Relaxed structures from a DFT study of Si substituting for Co at the coincidence interface of B20 CoSi(001) with Ta-terminated WC-type TaN(0001)

They can include metastable forms and reference structures, such as a clean host or a free molecule. Learned potentials proposed many of the starting structures, and made any amorphous part.

A periodic cell (Co79N63Si81Ta84), relaxed in r2SCAN with the first 74 atoms held:
307
Lattice="8.7644 0 0 -4.3822 17.5288 0 -0.3116 -1.0505 22.454" pbc="T T T"
Co 3.882 3.992 0.503
Co -0.502 4.121 0.508
Co 3.947 8.681 0.545
Co -0.561 8.758 0.528
Si 7.466 1.862 0.631
Si 3.067 6.29 0.577
Si -1.336 6.476 0.585
Si 2.982 1.716 0.663
Si 3.086 10.933 0.671
Si -1.466 11.014 0.71
Co -0.606 13.179 0.732
Co -0.593 17.106 0.742
Co 4.016 17.264 0.721
Co 4.055 13.082 0.756
Si 3.081 15.164 0.82
Si 1.692 13.062 0.906
Si -1.637 15.138 0.925
Si 1.684 17.248 0.906
Si 1.688 8.6 0.998
Si 1.69 4.043 1.128
Si 6.053 4.155 1.085
Co 0.833 6.434 1.306
Co 5.19 6.435 1.349
Si 6.054 8.641 1.275
Co 0.816 10.894 1.315
Co 5.2 1.917 1.366
Co 0.803 1.946 1.489
Co 0.853 15.151 1.524
Si -2.711 17.23 1.525
Co 5.17 10.843 1.577
Si -2.705 12.961 1.594
Co -3.662 15.147 1.78
N -0.018 4.941 19.437
N -0.019 -0.039 19.543
N 2.909 -0.026 19.532
N 5.828 0.007 19.532
N 7.292 2.448 19.5
N 1.429 2.474 19.473
N 4.379 2.505 19.486
N 2.913 4.954 19.464
N 5.825 4.983 19.461
N -1.473 7.415 19.494
N 1.437 7.44 19.463
N 4.38 7.473 19.518
N 0.001 9.927 19.483
N 2.921 9.933 19.542
N -2.922 9.959 19.544
N -1.463 12.439 19.6
N 1.44 12.474 19.552
N 4.381 12.469 19.633
N -2.93 14.991 19.624
N 0.008 15.025 19.561
N 2.909 14.967 19.618
Ta -1.467 4.138 20.834
Ta 2.89 1.722 20.862
Ta 2.886 6.648 20.875
Ta -1.422 9.074 20.869
Ta 4.372 -0.806 21.004
Ta 7.263 -0.847 20.96
Ta 0.023 1.628 21.005
Ta 5.803 1.726 21.044
Ta 1.437 4.118 21.017
Ta 4.364 4.226 20.956
Ta 0.008 6.552 20.969
Ta 5.821 6.644 21.05
Ta 1.441 9.048 21.025
Ta 4.381 9.159 21.033
Ta 0.008 11.543 21.02
Ta 2.894 11.606 20.99
Ta -1.439 14.159 20.99
Ta 1.46 -0.855 21.132
Ta 1.414 14.095 21.057
Ta -2.907 11.592 21.153
Ta 4.412 14.145 21.185
Co -1.41 5.433 2.612
Co 2.983 5.395 2.642
Co 7.33 0.985 2.726
Si 3.873 3.232 2.724
Si -0.541 3.269 2.724
Si -0.504 7.726 2.707
Si 3.844 7.702 2.717
Co 2.935 9.836 2.706
Co -1.399 9.887 2.747
Co 3.013 1.005 2.817
Si -0.48 12.094 2.87
Si 3.812 12.071 2.914
Co 2.929 14.153 2.88
Si -0.496 16.381 2.94
Co -1.397 14.202 2.981
Si 3.786 16.428 2.962
Si 0.838 5.475 3.453
Si 5.226 5.471 3.463
Si 0.825 9.887 3.533
Si 5.231 1.037 3.572
Si 0.817 1.065 3.629
Co 1.727 3.21 3.592
Co 6.101 3.202 3.558
Co 1.708 7.643 3.578
Co 6.103 7.645 3.569
Si 5.21 9.871 3.626
Si 0.836 14.208 3.707
Co -2.668 11.996 3.787
Co 1.694 11.987 3.782
Si -3.571 14.218 3.82
Co 1.701 16.335 3.797
Co -2.668 16.356 3.822
Co -0.489 4.154 4.82
Co 3.917 4.151 4.828
Si -1.35 6.306 4.856
Si 3.014 6.297 4.854
Co 3.882 8.538 4.895
Co -0.504 8.551 4.881
Si 3.02 1.902 4.965
Si 7.393 1.895 4.952
Co -0.474 17.29 5.032
Co 3.883 17.29 5.035
Si -1.356 10.675 5.056
Si 3.003 10.657 5.051
Co -0.49 12.897 5.085
Co 3.876 12.885 5.085
Si 3.004 15.033 5.143
Si -1.363 15.045 5.158
Si 1.635 4.107 5.677
Si 6.058 4.08 5.663
Co 0.759 6.348 5.73
Co 5.167 6.373 5.714
Si 1.631 8.492 5.742
Co 5.182 1.936 5.806
Co 0.76 1.954 5.814
Si 6.04 8.489 5.763
Co 0.758 10.702 5.92
Co 5.14 10.707 5.933
Si 1.642 12.833 5.941
Si -2.761 17.242 5.892
Si 1.65 17.217 5.89
Si -2.739 12.838 5.954
Co -3.624 15.095 6.016
Co 0.777 15.076 5.996
Si 3.854 3.269 7.043
Co -1.405 5.412 6.965
Co 2.966 5.413 6.963
Co 2.951 1.044 7.112
Co 7.347 1.04 7.125
Si -0.558 3.272 7.134
Si 3.835 7.641 7.11
Si -0.595 7.624 7.165
Co -1.457 9.754 7.176
Co 2.947 9.755 7.178
Si -0.557 12.001 7.332
Co -1.444 14.164 7.29
Co 2.947 14.156 7.279
Si -0.548 16.413 7.272
Si 3.827 11.999 7.351
Si 3.828 16.433 7.355
Si 5.272 5.414 7.718
Si 0.751 5.418 7.849
Co 6.105 3.196 7.935
Co 1.694 3.252 7.877
Co 1.601 7.594 7.92
Si 0.763 1.135 8.01
Si 5.22 1.094 7.965
Si 0.773 9.785 8.034
Si 5.187 9.797 8.042
Co 6.083 7.475 8.123
Si -3.595 14.247 8.15
Si 0.82 14.216 8.134
Co -2.703 16.427 8.136
Co -2.684 11.943 8.204
Co 1.68 11.915 8.165
Co 1.721 16.366 8.169
Co 4.031 4.282 9.1
Si 2.836 6.238 9.124
Co 3.869 -0.155 9.316
Si 2.989 1.979 9.275
Co -0.578 4.176 9.315
Co 3.904 8.368 9.329
Co -0.545 8.466 9.408
Co 8.234 -0.108 9.53
Co -0.518 12.94 9.49
Co 3.844 12.937 9.517
Si 2.985 10.555 9.649
Si -1.386 15.16 9.592
Si -1.373 10.702 9.767
Si 7.38 2.021 9.906
Si 1.969 4.156 9.941
Si -1.356 6.285 9.928
Si 2.98 15.099 9.85
Si 6.03 4.036 10.046
Co 4.993 2.066 10.087
Co 0.895 2.21 10.123
Co 0.877 6.11 10.098
Si 4.883 6.318 10.072
Si 1.667 8.246 10.117
Si 5.963 -0.093 10.193
Si 1.723 0.025 10.162
Si 6.023 8.516 10.17
Si -2.761 12.986 10.248
Co 0.809 10.485 10.298
Co 5.15 10.635 10.284
Si 1.613 12.785 10.251
Co 0.723 15.178 10.308
Co -3.541 15.268 10.326
Ta 2.898 1.597 12.145
Ta 4.368 4.156 12.117
Ta 2.921 6.733 12.142
Ta 7.333 4.109 12.247
Ta -1.416 9.25 12.246
Ta -1.451 14.178 12.242
Ta -0.015 1.541 12.278
Ta 5.863 1.615 12.306
Ta 1.424 4.159 12.3
Ta -0.008 6.724 12.28
Ta 5.886 6.692 12.322
Ta 4.361 9.169 12.281
Ta 2.941 11.645 12.257
Ta 0.01 11.758 12.318
Ta 4.361 14.084 12.335
Ta 2.932 16.581 12.276
Ta -0.011 16.692 12.277
Ta 1.494 9.257 12.406
Ta -2.927 11.676 12.445
Ta 1.486 14.18 12.416
Ta -2.968 16.602 12.441
N 1.45 2.438 13.696
N 4.369 2.477 13.657
N 7.313 2.469 13.745
N -0.02 5.025 13.729
N 2.918 4.994 13.659
N 5.841 4.963 13.681
N -1.455 7.533 13.75
N 1.47 7.498 13.733
N 4.387 7.496 13.74
N -0.011 -0.077 13.821
N 5.833 -0.065 13.76
N 2.909 -0.041 13.762
N -0.004 10.034 13.782
N 2.946 10.007 13.802
N 5.845 9.977 13.782
N -1.457 12.514 13.818
N 1.46 12.484 13.814
N -2.926 14.943 13.813
N -0.01 15.002 13.779
N 2.936 14.969 13.837
N 4.392 12.472 13.852
Ta 2.914 1.635 15.137
Ta 1.454 4.14 15.138
Ta 4.373 4.139 15.107
Ta 7.297 4.14 15.144
Ta 2.922 6.644 15.135
Ta -0.007 1.628 15.182
Ta 5.834 1.631 15.17
Ta 5.838 6.646 15.167
Ta -0.003 6.655 15.165
Ta 4.386 9.149 15.204
Ta -1.46 9.159 15.191
Ta 1.464 9.155 15.215
Ta 0 11.665 15.234
Ta 2.924 11.657 15.237
Ta -1.46 14.158 15.235
Ta -2.925 16.648 15.247
Ta -0.008 16.661 15.203
Ta 2.914 16.652 15.222
Ta -2.917 11.654 15.265
Ta 4.381 14.147 15.266
Ta 1.458 14.154 15.257
N 2.914 -0.037 16.647
N 5.834 -0.036 16.649
N 1.453 2.467 16.6
N 4.372 2.473 16.591
N 7.293 2.46 16.611
N -0.004 4.968 16.59
N 2.915 4.968 16.577
N 5.829 4.971 16.585
N -1.469 7.47 16.615
N 1.46 7.471 16.612
N 4.379 7.473 16.616
N -0.009 -0.045 16.667
N -0.001 9.98 16.651
N 2.925 9.98 16.663
N 5.838 9.978 16.667
N -1.464 12.488 16.699
N 1.461 12.483 16.69
N 4.381 12.483 16.714
N -2.926 14.98 16.709
N -0.008 14.991 16.684
N 2.921 14.982 16.703
Ta 2.911 1.636 18.043
Ta -1.476 4.13 18.022
Ta 1.451 4.133 18.043
Ta 4.372 4.14 18.031
Ta -0.009 6.626 18.047
Ta 2.915 6.631 18.035
Ta -0.014 1.627 18.075
Ta 5.83 1.637 18.076
Ta 5.831 6.635 18.066
Ta -1.468 9.129 18.069
Ta 1.46 9.133 18.09
Ta 4.38 9.138 18.105
Ta -0.003 11.64 18.121
Ta 2.92 11.641 18.133
Ta -1.464 14.15 18.148
Ta 1.455 14.152 18.145
Ta -2.932 16.655 18.144
Ta -0.009 16.668 18.108
Ta 2.911 16.656 18.116
Ta -2.926 11.644 18.166
Ta 4.378 14.147 18.187

A periodic cell (Co79N63Si81Ta84), relaxed in r2SCAN with the first 74 atoms held:
307
Lattice="8.7644 0 0 -4.3822 17.5288 0 -0.3116 -1.0505 22.454" pbc="T T T"
Co 3.882 3.992 0.503
Co -0.502 4.121 0.508
Co 3.947 8.681 0.545
Co -0.561 8.758 0.528
Si 7.466 1.862 0.631
Si 3.067 6.29 0.577
Si -1.336 6.476 0.585
Si 2.982 1.716 0.663
Si 3.086 10.933 0.671
Si -1.466 11.014 0.71
Co -0.606 13.179 0.732
Co -0.593 17.106 0.742
Co 4.016 17.264 0.721
Co 4.055 13.082 0.756
Si 3.081 15.164 0.82
Si 1.692 13.062 0.906
Si -1.637 15.138 0.925
Si 1.684 17.248 0.906
Si 1.688 8.6 0.998
Si 1.69 4.043 1.128
Si 6.053 4.155 1.085
Co 0.833 6.434 1.306
Co 5.19 6.435 1.349
Si 6.054 8.641 1.275
Co 0.816 10.894 1.315
Co 5.2 1.917 1.366
Co 0.803 1.946 1.489
Co 0.853 15.151 1.524
Si -2.711 17.23 1.525
Co 5.17 10.843 1.577
Si -2.705 12.961 1.594
Co -3.662 15.147 1.78
N -0.018 4.941 19.437
N -0.019 -0.039 19.543
N 2.909 -0.026 19.532
N 5.828 0.007 19.532
N 7.292 2.448 19.5
N 1.429 2.474 19.473
N 4.379 2.505 19.486
N 2.913 4.954 19.464
N 5.825 4.983 19.461
N -1.473 7.415 19.494
N 1.437 7.44 19.463
N 4.38 7.473 19.518
N 0.001 9.927 19.483
N 2.921 9.933 19.542
N -2.922 9.959 19.544
N -1.463 12.439 19.6
N 1.44 12.474 19.552
N 4.381 12.469 19.633
N -2.93 14.991 19.624
N 0.008 15.025 19.561
N 2.909 14.967 19.618
Ta -1.467 4.138 20.834
Ta 2.89 1.722 20.862
Ta 2.886 6.648 20.875
Ta -1.422 9.074 20.869
Ta 4.372 -0.806 21.004
Ta 7.263 -0.847 20.96
Ta 0.023 1.628 21.005
Ta 5.803 1.726 21.044
Ta 1.437 4.118 21.017
Ta 4.364 4.226 20.956
Ta 0.008 6.552 20.969
Ta 5.821 6.644 21.05
Ta 1.441 9.048 21.025
Ta 4.381 9.159 21.033
Ta 0.008 11.543 21.02
Ta 2.894 11.606 20.99
Ta -1.439 14.159 20.99
Ta 1.46 -0.855 21.132
Ta 1.414 14.095 21.057
Ta -2.907 11.592 21.153
Ta 4.412 14.145 21.185
Co -1.398 5.434 2.617
Co 2.996 5.396 2.648
Co 7.344 1 2.736
Si 3.887 3.242 2.734
Si -0.531 3.278 2.735
Si -0.489 7.729 2.706
Si 3.859 7.705 2.715
Co 2.95 9.842 2.703
Co -1.382 9.892 2.741
Co 3.025 1.014 2.821
Si -0.463 12.107 2.863
Si 3.828 12.085 2.908
Co 2.944 14.167 2.883
Si -0.478 16.396 2.942
Co -1.381 14.212 2.977
Si 3.801 16.444 2.966
Si 0.853 5.482 3.46
Si 5.242 5.48 3.475
Si 0.844 9.9 3.524
Si 0.834 1.085 3.635
Si 5.249 1.06 3.581
Co 1.738 3.223 3.607
Co 6.113 3.22 3.583
Co 1.728 7.644 3.579
Co 6.125 7.648 3.571
Si 5.236 9.882 3.62
Si 0.854 14.229 3.704
Co -2.645 12.012 3.78
Co 1.713 12.007 3.772
Si -3.549 14.236 3.817
Co -2.65 16.375 3.821
Co 1.718 16.359 3.806
Co -0.465 4.169 4.846
Co 3.932 4.16 4.851
Si -1.327 6.317 4.871
Si 3.044 6.308 4.864
Co -0.467 8.563 4.874
Co 3.917 8.551 4.878
Co 3.933 -0.216 5.041
Co 8.295 -0.21 5.044
Si 3.05 1.924 4.972
Si 7.419 1.925 4.971
Si -1.32 10.692 5.036
Si 3.038 10.68 5.024
Co -0.46 12.918 5.075
Co 3.903 12.908 5.074
Si -1.333 15.065 5.15
Si 3.032 15.059 5.139
Si 1.655 4.128 5.71
Si 6.074 4.113 5.707
Co 0.789 6.361 5.743
Co 5.2 6.374 5.727
Si 1.667 8.511 5.728
Co 0.795 2.001 5.839
Co 5.214 1.965 5.825
Si 6.081 8.506 5.755
Si 1.666 -0.264 5.884
Si 6.066 -0.278 5.902
Co 0.793 10.73 5.897
Co 5.18 10.737 5.905
Si -2.703 12.867 5.942
Si 1.675 12.862 5.928
Co -3.593 15.119 6.009
Co 0.808 15.104 5.991
Co -1.37 5.436 6.997
Co 2.979 5.43 6.979
Co 2.987 1.085 7.133
Si 3.87 3.293 7.053
Si 3.893 7.696 7.072
Co 2.975 9.802 7.13
Co 7.394 1.075 7.15
Si -0.518 3.314 7.176
Si -0.522 7.659 7.169
Co -1.384 9.79 7.155
Si -0.512 12.029 7.318
Si 3.868 12.032 7.328
Co -1.399 14.191 7.285
Co 2.985 14.187 7.274
Si -0.508 16.44 7.268
Si 3.857 16.445 7.362
Si 5.3 5.514 7.821
Si 0.796 1.079 7.94
Si 0.811 5.476 7.893
Co 1.687 7.635 7.911
Si 5.272 1.145 7.985
Co 6.166 3.243 8.001
Co 6.148 7.591 8.018
Si 0.825 9.828 8.018
Si 5.275 9.859 8.008
Co 1.671 3.23 8.086
Co 1.722 11.96 8.147
Si 0.862 14.244 8.131
Si -3.553 14.255 8.14
Co -2.672 16.443 8.129
Co -2.639 11.98 8.186
Co 1.768 16.398 8.183
Co 4.024 4.225 9.059
Si 3.091 6.395 9.13
Co 3.949 8.556 9.222
Co 3.949 -0.138 9.311
Si 3.12 2.001 9.289
Co -0.474 4.213 9.385
Co -0.482 8.519 9.415
Co -0.473 12.95 9.482
Co 3.885 12.953 9.509
Co 8.343 -0.019 9.599
Si 3.047 10.635 9.617
Si -1.336 15.143 9.571
Si -1.331 10.704 9.748
Si 7.321 2.084 9.903
Si -1.35 6.355 9.857
Si 3.021 15.111 9.855
Si 6.03 4.299 10.044
Co 5.077 2.161 10.143
Si 2.178 4.486 10.073
Co 0.953 6.311 10.067
Co 5.051 6.367 10.064
Si 1.832 8.392 10.059
Si 6.011 8.434 10.15
Si 1.862 -0.111 10.175
Si 6.011 -0.082 10.213
Si 0.905 2.501 10.204
Si 1.653 12.805 10.246
Si -2.713 12.969 10.25
Co 0.865 10.53 10.278
Co 5.215 10.661 10.285
Co -3.498 15.234 10.311
Co 0.769 15.198 10.308
Ta 2.875 1.593 12.127
Ta 4.338 4.152 12.111
Ta 2.894 6.62 12.138
Ta 4.324 9.143 12.223
Ta -1.45 9.245 12.236
Ta -0.061 1.512 12.309
Ta 5.83 1.585 12.335
Ta 1.383 4.124 12.311
Ta 7.316 4.059 12.259
Ta -0.046 6.668 12.277
Ta 5.874 6.654 12.287
Ta 2.925 11.636 12.255
Ta 0.001 11.75 12.306
Ta 4.353 14.077 12.327
Ta -1.465 14.175 12.251
Ta 2.92 16.566 12.29
Ta -0.025 16.676 12.281
Ta 1.453 9.223 12.388
Ta -2.943 11.662 12.445
Ta 1.473 14.172 12.419
Ta -2.988 16.604 12.445
N 1.436 2.421 13.714
N 4.35 2.45 13.67
N 5.82 4.945 13.668
N -0.047 4.991 13.741
N 2.899 4.973 13.665
N -1.474 7.515 13.736
N 1.442 7.474 13.72
N 4.37 7.473 13.701
N -0.035 -0.086 13.829
N 2.893 -0.054 13.759
N 5.818 -0.088 13.774
N 7.292 2.44 13.764
N -0.023 10.023 13.773
N 2.923 9.983 13.773
N 5.826 9.964 13.765
N -1.469 12.505 13.814
N 1.447 12.469 13.809
N 4.377 12.461 13.85
N -2.941 14.935 13.809
N -0.023 14.992 13.785
N 2.922 14.955 13.84
Ta 2.901 1.621 15.145
Ta 4.36 4.124 15.107
Ta 2.907 6.635 15.123
Ta -0.02 1.615 15.195
Ta 5.82 1.614 15.184
Ta 1.441 4.125 15.15
Ta 7.28 4.126 15.152
Ta -0.018 6.644 15.16
Ta 5.823 6.635 15.151
Ta -1.475 9.146 15.181
Ta 1.448 9.141 15.201
Ta 4.371 9.135 15.182
Ta 2.912 11.642 15.229
Ta -0.013 11.652 15.228
Ta -1.472 14.146 15.235
Ta -2.938 16.636 15.25
Ta -0.021 16.647 15.208
Ta 2.901 16.637 15.231
Ta -2.931 11.643 15.261
Ta 1.447 14.141 15.258
Ta 4.37 14.136 15.266
N 1.444 2.458 16.607
N 4.362 2.464 16.595
N 7.284 2.451 16.619
N -0.014 4.96 16.593
N 2.906 4.961 16.575
N 5.818 4.964 16.583
N -1.48 7.463 16.608
N 1.449 7.463 16.604
N 4.369 7.466 16.604
N -0.01 9.971 16.644
N -0.017 -0.054 16.673
N 2.905 -0.046 16.651
N 5.825 -0.046 16.656
N 2.916 9.969 16.653
N 5.827 9.967 16.658
N -1.473 12.478 16.695
N 1.453 12.472 16.686
N 4.372 12.474 16.71
N -2.935 14.972 16.709
N -0.016 14.981 16.686
N 2.913 14.972 16.705
Ta 2.906 1.631 18.046
Ta -1.481 4.127 18.024
Ta 1.446 4.13 18.045
Ta 4.367 4.137 18.032
Ta -0.014 6.623 18.045
Ta 2.91 6.627 18.03
Ta -0.018 1.622 18.08
Ta 5.825 1.633 18.08
Ta 5.825 6.632 18.061
Ta -1.474 9.125 18.065
Ta 1.454 9.128 18.084
Ta 4.375 9.133 18.098
Ta -0.008 11.634 18.118
Ta 2.916 11.634 18.13
Ta -1.469 14.144 18.148
Ta 1.45 14.146 18.146
Ta -2.936 16.65 18.146
Ta 2.906 16.65 18.12
Ta -0.013 16.662 18.11
Ta -2.931 11.638 18.163
Ta 4.374 14.141 18.187

A periodic cell (Co79N63Si81Ta84), relaxed in r2SCAN with the first 74 atoms held:
307
Lattice="8.7644 0 0 -4.3822 17.5288 0 -0.3116 -1.0505 22.454" pbc="T T T"
Co 3.882 3.992 0.503
Co -0.502 4.121 0.508
Co 3.947 8.681 0.545
Co -0.561 8.758 0.528
Si 7.466 1.862 0.631
Si 3.067 6.29 0.577
Si -1.336 6.476 0.585
Si 2.982 1.716 0.663
Si 3.086 10.933 0.671
Si -1.466 11.014 0.71
Co -0.606 13.179 0.732
Co -0.593 17.106 0.742
Co 4.016 17.264 0.721
Co 4.055 13.082 0.756
Si 3.081 15.164 0.82
Si 1.692 13.062 0.906
Si -1.637 15.138 0.925
Si 1.684 17.248 0.906
Si 1.688 8.6 0.998
Si 1.69 4.043 1.128
Si 6.053 4.155 1.085
Co 0.833 6.434 1.306
Co 5.19 6.435 1.349
Si 6.054 8.641 1.275
Co 0.816 10.894 1.315
Co 5.2 1.917 1.366
Co 0.803 1.946 1.489
Co 0.853 15.151 1.524
Si -2.711 17.23 1.525
Co 5.17 10.843 1.577
Si -2.705 12.961 1.594
Co -3.662 15.147 1.78
N -0.018 4.941 19.437
N -0.019 -0.039 19.543
N 2.909 -0.026 19.532
N 5.828 0.007 19.532
N 7.292 2.448 19.5
N 1.429 2.474 19.473
N 4.379 2.505 19.486
N 2.913 4.954 19.464
N 5.825 4.983 19.461
N -1.473 7.415 19.494
N 1.437 7.44 19.463
N 4.38 7.473 19.518
N 0.001 9.927 19.483
N 2.921 9.933 19.542
N -2.922 9.959 19.544
N -1.463 12.439 19.6
N 1.44 12.474 19.552
N 4.381 12.469 19.633
N -2.93 14.991 19.624
N 0.008 15.025 19.561
N 2.909 14.967 19.618
Ta -1.467 4.138 20.834
Ta 2.89 1.722 20.862
Ta 2.886 6.648 20.875
Ta -1.422 9.074 20.869
Ta 4.372 -0.806 21.004
Ta 7.263 -0.847 20.96
Ta 0.023 1.628 21.005
Ta 5.803 1.726 21.044
Ta 1.437 4.118 21.017
Ta 4.364 4.226 20.956
Ta 0.008 6.552 20.969
Ta 5.821 6.644 21.05
Ta 1.441 9.048 21.025
Ta 4.381 9.159 21.033
Ta 0.008 11.543 21.02
Ta 2.894 11.606 20.99
Ta -1.439 14.159 20.99
Ta 1.46 -0.855 21.132
Ta 1.414 14.095 21.057
Ta -2.907 11.592 21.153
Ta 4.412 14.145 21.185
Co -1.407 5.432 2.616
Co 2.986 5.394 2.646
Co 7.33 0.992 2.729
Si 3.877 3.235 2.729
Si -0.541 3.272 2.731
Si -0.5 7.721 2.71
Si 3.851 7.698 2.719
Co 2.942 9.833 2.703
Co -1.393 9.884 2.745
Co 3.013 1.009 2.821
Si -0.479 12.095 2.863
Si 3.817 12.074 2.905
Co 2.933 14.158 2.877
Si -0.495 16.389 2.939
Co -1.395 14.206 2.977
Si 3.789 16.438 2.958
Si 0.841 5.475 3.458
Si 5.232 5.473 3.474
Si 0.832 9.882 3.526
Si 5.233 1.049 3.577
Si 0.817 1.075 3.634
Co 1.729 3.213 3.599
Co 6.103 3.207 3.577
Co 1.717 7.636 3.581
Co 6.112 7.639 3.576
Si 5.22 9.867 3.623
Si 0.838 14.214 3.692
Co -2.662 11.997 3.781
Co 1.699 11.986 3.761
Si -3.568 14.225 3.815
Co 1.701 16.349 3.787
Co -2.671 16.369 3.82
Co 3.922 4.15 4.838
Co -0.485 4.159 4.834
Si -1.347 6.304 4.877
Si 3.031 6.296 4.866
Co 3.901 8.534 4.891
Co -0.487 8.55 4.882
Co 3.909 -0.23 5.038
Co 8.261 -0.228 5.035
Si 3.022 1.907 4.977
Si 7.395 1.908 4.968
Si -1.344 10.671 5.044
Si 3.017 10.654 5.031
Co -0.481 12.904 5.073
Co 3.88 12.887 5.07
Si 3.013 15.047 5.121
Si -1.365 15.059 5.137
Si 1.641 4.113 5.687
Si 6.055 4.096 5.701
Co 0.769 6.351 5.738
Co 5.179 6.357 5.738
Si 1.649 8.486 5.743
Co 5.19 1.94 5.826
Co 0.76 1.961 5.827
Si 6.055 8.484 5.77
Si 1.618 -0.268 5.894
Co 0.773 10.701 5.908
Co 5.154 10.713 5.92
Si -2.742 12.842 5.935
Si 1.664 12.824 5.896
Si 1.655 17.231 5.884
Co -3.63 15.112 6.005
Co 0.783 15.106 5.965
Si 3.862 3.28 7.039
Co -1.4 5.411 7
Co 2.968 5.42 6.975
Co 2.968 1.048 7.134
Co 7.331 1.029 7.14
Si 3.86 7.651 7.112
Si -0.544 3.284 7.158
Si -0.548 7.629 7.177
Co -1.417 9.763 7.171
Co 2.949 9.769 7.151
Co -1.454 14.17 7.245
Co 2.956 14.167 7.241
Si -0.563 11.988 7.305
Si 3.831 12.003 7.336
Si -0.549 16.422 7.266
Si 3.807 16.438 7.369
Si 5.269 5.485 7.837
Co 1.699 3.257 7.888
Si 0.79 5.442 7.865
Co 1.669 7.583 7.943
Si 0.763 1.149 8.03
Si 5.215 1.114 7.995
Co 6.136 3.208 7.98
Co 6.12 7.562 8.034
Si 0.801 9.782 8.031
Si 5.234 9.822 8.031
Si 0.815 14.124 7.97
Co 1.673 11.929 8.145
Si -3.621 14.238 8.125
Co -2.729 16.466 8.122
Co -2.667 11.957 8.192
Co 1.72 16.252 8.322
Co 3.97 4.194 9.06
Si 3.017 6.279 9.227
Si 3.024 2 9.295
Co -0.532 4.208 9.335
Co 3.898 8.509 9.258
Co 3.942 -0.229 9.367
Co -0.512 8.473 9.416
Si -1.579 15.077 9.445
Co 3.833 12.95 9.512
Co -0.494 13.036 9.46
Co 8.25 -0.083 9.566
Si 3.004 10.579 9.649
Si -1.366 10.68 9.733
Si 7.404 2.131 9.94
Si 1.954 4.213 9.93
Si -1.381 6.306 9.888
Si 5.992 4.252 10.026
Si 3.027 15.1 9.957
Co 5.039 2.138 10.111
Co 0.93 2.22 10.143
Co 0.912 6.19 10.065
Co 5.022 6.327 10.081
Si 1.755 8.29 10.106
Si 1.762 0.019 10.178
Si 6.045 0.064 10.228
Si 5.982 8.405 10.159
Si 0.577 15.235 10.199
Co 0.813 10.48 10.304
Co 5.185 10.643 10.292
Si 1.621 12.673 10.269
Si -2.772 12.945 10.26
Co -3.549 15.249 10.347
Ta 4.347 4.152 12.112
Ta 2.899 6.647 12.134
Ta 2.91 1.587 12.157
Ta 7.33 4.079 12.241
Ta 4.337 9.148 12.246
Ta -1.436 9.259 12.222
Ta -0.009 1.549 12.287
Ta 5.859 1.626 12.349
Ta 1.412 4.15 12.303
Ta -0.027 6.688 12.272
Ta 5.876 6.663 12.298
Ta 2.943 11.63 12.266
Ta -0.005 11.777 12.314
Ta 4.358 14.086 12.346
Ta -1.479 14.171 12.254
Ta 2.957 16.622 12.326
Ta 0.008 16.673 12.294
Ta 1.468 9.243 12.403
Ta 1.495 14.201 12.351
Ta -2.942 11.661 12.456
Ta -2.954 16.609 12.454
N 1.454 2.431 13.704
N 4.365 2.463 13.681
N -0.028 5.008 13.731
N 2.913 4.982 13.662
N 5.834 4.96 13.674
N -1.467 7.526 13.734
N 1.454 7.489 13.726
N 4.381 7.481 13.715
N -0.006 -0.074 13.834
N 5.844 -0.065 13.78
N 2.914 -0.044 13.767
N 7.313 2.465 13.761
N -0.018 10.03 13.776
N 2.935 9.995 13.79
N 5.832 9.968 13.77
N -1.465 12.512 13.82
N 1.456 12.486 13.793
N -2.927 14.94 13.821
N -0.008 15.002 13.774
N 2.94 14.973 13.825
N 4.388 12.47 13.856
Ta 2.915 1.631 15.148
Ta 1.451 4.135 15.142
Ta 4.371 4.136 15.109
Ta 7.293 4.137 15.148
Ta 2.915 6.643 15.126
Ta -0.006 1.626 15.192
Ta 5.833 1.628 15.188
Ta 5.833 6.643 15.155
Ta -0.01 6.654 15.158
Ta 4.378 9.143 15.191
Ta -1.467 9.154 15.181
Ta 1.455 9.15 15.208
Ta -0.005 11.662 15.227
Ta 2.917 11.653 15.232
Ta -1.462 14.155 15.238
Ta 1.458 14.152 15.241
Ta 2.917 16.648 15.235
Ta -0.004 16.656 15.211
Ta -2.924 11.649 15.268
Ta 4.379 14.143 15.269
Ta -2.923 16.644 15.255
N 1.452 2.466 16.606
N 4.371 2.471 16.598
N 7.294 2.459 16.618
N -0.007 4.967 16.59
N 2.913 4.967 16.576
N 5.826 4.97 16.584
N -1.473 7.469 16.609
N 1.455 7.469 16.607
N 4.374 7.471 16.609
N -0.005 9.979 16.645
N -0.007 -0.047 16.674
N 2.916 -0.041 16.653
N 5.833 -0.039 16.658
N 2.92 9.977 16.657
N 5.833 9.972 16.662
N -1.466 12.485 16.697
N 1.457 12.483 16.683
N 4.377 12.48 16.714
N -2.926 14.976 16.711
N -0.005 14.987 16.682
N 2.918 14.977 16.702
Ta 2.911 1.635 18.047
Ta -1.477 4.131 18.024
Ta 1.45 4.134 18.044
Ta 4.37 4.141 18.033
Ta -0.011 6.626 18.045
Ta 2.913 6.63 18.032
Ta -0.014 1.626 18.08
Ta 5.829 1.636 18.082
Ta 5.828 6.635 18.062
Ta -1.47 9.128 18.066
Ta 1.457 9.132 18.086
Ta 4.377 9.136 18.1
Ta -0.005 11.638 18.118
Ta 2.918 11.639 18.13
Ta -1.464 14.148 18.148
Ta 1.454 14.149 18.142
Ta -2.931 16.653 18.148
Ta -0.008 16.665 18.111
Ta 2.911 16.653 18.12
Ta -2.928 11.641 18.164
Ta 4.377 14.144 18.188
